Relaxed crystal structures

CsGeBr2F (Cm), relaxed in r2SCAN:
{"group": "Cm", "cell": {"a": 8.356, "b": 8.106, "c": 4.898, "beta": 87.87}, "sites": [["Cs", "2a", 0, 0, 0], ["Ge", "2a", 0.4658, 0, 0.5156], ["Br", "4b", 0.2569, 0.2384, 0.4984], ["F", "2a", 0.4589, 0, 0.8841]]}

CsGeCl3 (R3m), relaxed in r2SCAN:
{"group": "R3m", "cell": {"a": 7.69, "c": 9.488}, "sites": [["Cs", "3a", 0, 0, 0], ["Ge", "3a", 0, 0, 0.484], ["Cl", "9b", 0.1509, 0.3018, 0.3509]]}

CsLiGeF6 (Imma), relaxed in r2SCAN:
{"group": "Imma", "cell": {"a": 7.135, "b": 7.315, "c": 10.196}, "sites": [["Cs", "4e", 0, 0.25, 0.5995], ["Ge", "4a", 0, 0, 0], ["Li", "4c", 0.25, 0.25, 0.25], ["F", "4e", 0, 0.25, 0.9476], ["F", "4e", 0, 0.25, 0.3214], ["F", "16j", 0.1765, 0.0397, 0.1174]]}

CsNaGeF6 (F-43m), relaxed in r2SCAN:
{"group": "F-43m", "cell": {"a": 8.49}, "sites": [["Cs", "4c", 0.25, 0.25, 0.25], ["Ge", "4a", 0, 0, 0], ["Na", "4b", 0.5, 0.5, 0.5], ["F", "24f", 0.2136, 0, 0]]}

CsBe2GeAs3 (Ama2), relaxed in r2SCAN:
{"group": "Ama2", "cell": {"a": 6.716, "b": 9.527, "c": 9.497}, "sites": [["Cs", "4b", 0.25, 0.2463, 0], ["Ge", "4b", 0.25, 0.8709, 0.1214], ["Be", "4b", 0.25, 0.1307, 0.3791], ["Be", "4a", 0, 0, 0.7535], ["As", "4a", 0, 0, 0.2657], ["As", "4b", 0.25, 0.6142, 0.1229], ["As", "4b", 0.25, 0.3725, 0.3642]]}

CsAlGeSi4 (P42/mmc), relaxed in r2SCAN:
{"group": "P4_2/mmc", "cell": {"a": 6.952, "c": 6.917}, "sites": [["Cs", "2c", 0, 0.5, 0], ["Al", "2e", 0, 0, 0.25], ["Ge", "2f", 0.5, 0.5, 0.25], ["Si", "4j", 0.2618, 0, 0], ["Si", "4k", 0.2456, 0.5, 0.5]]}

CsAlGeSi4 (I-4m2), relaxed in r2SCAN:
{"group": "I-4m2", "cell": {"a": 6.959, "c": 6.947}, "sites": [["Cs", "2a", 0, 0, 0], ["Al", "2c", 0, 0.5, 0.25], ["Ge", "2d", 0, 0.5, 0.75], ["Si", "8i", 0.242, 0, 0.5032]]}

CsAlGeSi4 (Ama2), relaxed in r2SCAN:
{"group": "Ama2", "cell": {"a": 6.928, "b": 9.799, "c": 9.842}, "sites": [["Cs", "4b", 0.25, 0.2499, 0], ["Al", "4b", 0.25, 0.8765, 0.1273], ["Si", "4b", 0.25, 0.1227, 0.376], ["Si", "4a", 0, 0, 0.7484], ["Si", "4a", 0, 0, 0.2579], ["Ge", "4b", 0.25, 0.6225, 0.1255], ["Si", "4b", 0.25, 0.3752, 0.3702]]}

CsGeSi4B (Ama2), relaxed in r2SCAN:
{"group": "Ama2", "cell": {"a": 6.537, "b": 9.285, "c": 9.335}, "sites": [["Cs", "4b", 0.25, 0.2627, 0], ["B", "4b", 0.25, 0.8894, 0.1245], ["Si", "4b", 0.25, 0.1277, 0.3672], ["Si", "4a", 0, 0, 0.763], ["Si", "4a", 0, 0, 0.2254], ["Ge", "4b", 0.25, 0.6506, 0.1317], ["Si", "4b", 0.25, 0.3804, 0.4024]]}
